Relaxed crystal structures

CsMn(CN)3 (Fm-3m), relaxed in r2SCAN:
{"group": "Fm-3m", "cell": {"a": 10.23}, "sites": [["Cs", "8c", 0.25, 0.25, 0.25], ["Mn", "4a", 0, 0, 0], ["Mn", "4b", 0.5, 0.5, 0.5], ["C", "24e", 0.1855, 0, 0], ["N", "24e", 0.3006, 0, 0]]}

CsMnAs (P4/nmm), relaxed in r2SCAN:
{"group": "P4/nmm", "origin": 2, "cell": {"a": 4.422, "c": 9.032}, "sites": [["Mn", "2a", 0.75, 0.25, 0], ["As", "2c", 0.25, 0.25, 0.1538], ["Cs", "2c", 0.25, 0.25, 0.6549]]}

CsMnN (P4/nmm), relaxed in r2SCAN:
{"group": "P4/nmm", "origin": 2, "cell": {"a": 3.712, "c": 11.322}, "sites": [["Mn", "2a", 0.75, 0.25, 0], ["N", "2c", 0.25, 0.25, 0.0764], ["Cs", "2c", 0.25, 0.25, 0.7377]]}

CsMn4N3 (P4/mmm), relaxed in r2SCAN:
{"group": "P4/mmm", "cell": {"a": 3.683, "c": 8.932}, "sites": [["Cs", "1a", 0, 0, 0], ["Mn", "4i", 0, 0.5, 0.3558], ["N", "1b", 0, 0, 0.5], ["N", "2h", 0.5, 0.5, 0.264]]}

CsMn4AsN2 (P4/mmm), relaxed in r2SCAN:
{"group": "P4/mmm", "cell": {"a": 3.791, "c": 9.693}, "sites": [["Cs", "1a", 0, 0, 0], ["Mn", "4i", 0, 0.5, 0.3219], ["As", "1b", 0, 0, 0.5], ["N", "2h", 0.5, 0.5, 0.2523]]}

Cs2Mn2AsN (P4mm), relaxed in r2SCAN:
{"group": "P4mm", "cell": {"a": 3.894, "c": 12.294}, "sites": [["Mn", "2c", 0.5, 0, 0.5], ["N", "1a", 0, 0, 0.5602], ["As", "1b", 0.5, 0.5, 0.3725], ["Cs", "1b", 0.5, 0.5, 0.7391], ["Cs", "1a", 0, 0, 0.1976]]}

CsLaMn4N4 (P4/mmm), relaxed in r2SCAN:
{"group": "P4/mmm", "cell": {"a": 3.523, "c": 11.911}, "sites": [["Cs", "1a", 0, 0, 0], ["La", "1d", 0.5, 0.5, 0.5], ["Mn", "4i", 0, 0.5, 0.2719], ["N", "2g", 0, 0, 0.3677], ["N", "2h", 0.5, 0.5, 0.1919]]}

CsMnFeN2 (I-4m2), relaxed in r2SCAN:
{"group": "I-4m2", "cell": {"a": 3.563, "c": 12.877}, "sites": [["Cs", "2a", 0, 0, 0], ["Mn", "2c", 0, 0.5, 0.25], ["Fe", "2d", 0, 0.5, 0.75], ["N", "4e", 0, 0, 0.3211]]}

CsMnFeN2 (Cmme), relaxed in r2SCAN:
{"group": "Cmme", "cell": {"a": 12.917, "b": 5.027, "c": 5.027}, "sites": [["Mn", "4a", 0.25, 0, 0], ["Fe", "4b", 0.25, 0, 0.5], ["Cs", "4g", 0, 0.25, 0.2508], ["N", "8n", 0.3225, 0.25, 0.2616]]}

CsMnBi (P4/nmm), relaxed in r2SCAN:
{"group": "P4/nmm", "origin": 2, "cell": {"a": 4.89, "c": 9.172}, "sites": [["Mn", "2a", 0.75, 0.25, 0], ["Bi", "2c", 0.25, 0.25, 0.1713], ["Cs", "2c", 0.25, 0.25, 0.6512]]}
